Relaxed surfaces of ThS2 (P63/mmc)

Miller indices refer to the conventional cell with roughly a = 4.0 Å, c = 12.0 Å. A slab's termination, or an adsorbate's site, needn't be the most stable one. Unless it was free, the lattice is the bulk crystal's, which may come from another functional.

A (0001) slab (4 S and 2 Th atoms), relaxed in r2SCAN+rVV10:
6
Lattice="3.994 0 0 -1.997 3.4589 0 0 0 24.987" pbc="T T F"
S 0 2.306 7.791
Th 1.997 1.153 9.417
S 0 2.306 11.04
S 1.997 1.153 13.947
Th 0 2.306 15.57
S 1.997 1.153 17.196

A (10-12) slab (20 S and 10 Th atoms), relaxed in r2SCAN+rVV10 with the first 10 atoms held:
30
Lattice="3.994 0 0 0 14.0686 0 0 0 30.2654" pbc="T T F"
Th 1.997 5.166 12.623
S 0 13.611 13.42
S 1.997 2.62 13.834
Th 0 11.066 14.631
S 1.997 9.088 14.838
S 1.997 5.443 15.428
Th 0 3.465 15.635
S 1.997 11.91 16.432
S 0 0.919 16.846
Th 1.997 9.365 17.643
S 1.997 3.341 8.216
S 1.997 7.069 8.343
S 1.997 13.455 8.781
Th 0 5.497 8.99
Th 0 1.436 9.273
S 0 3.744 11.107
S 1.997 1.33 11.189
Th 1.997 12.716 11.549
S 0 6.817 11.691
S 0 10.745 11.792
S 0 3.785 18.473
S 0 7.714 18.575
Th 1.997 1.815 18.716
S 1.997 13.201 19.076
S 0 10.786 19.158
Th 0 13.095 20.992
Th 0 9.034 21.276
S 1.997 1.076 21.485
S 1.997 7.462 21.923
S 1.997 11.19 22.05
